Relaxed crystal structures

La2MnO4 (I4/mmm), relaxed in r2SCAN+U:
{"group": "I4/mmm", "cell": {"a": 3.954, "c": 12.749}, "sites": [["Mn", "2a", 0, 0, 0], ["La", "4e", 0, 0, 0.3597], ["O", "4c", 0, 0.5, 0], ["O", "4e", 0, 0, 0.1817]]}

MnMo2O7 (C2/m), relaxed in r2SCAN+U:
{"group": "C2/m", "cell": {"a": 10.262, "b": 3.764, "c": 8.825, "beta": 114.67}, "sites": [["Mn", "2a", 0, 0, 0], ["Mo", "4i", 0.3819, 0, 0.2686], ["O", "4i", 0.1966, 0, 0.2031], ["O", "4i", 0.4339, 0, 0.0987], ["O", "4i", 0.9024, 0, 0.2827], ["O", "2d", 0, 0.5, 0.5]]}
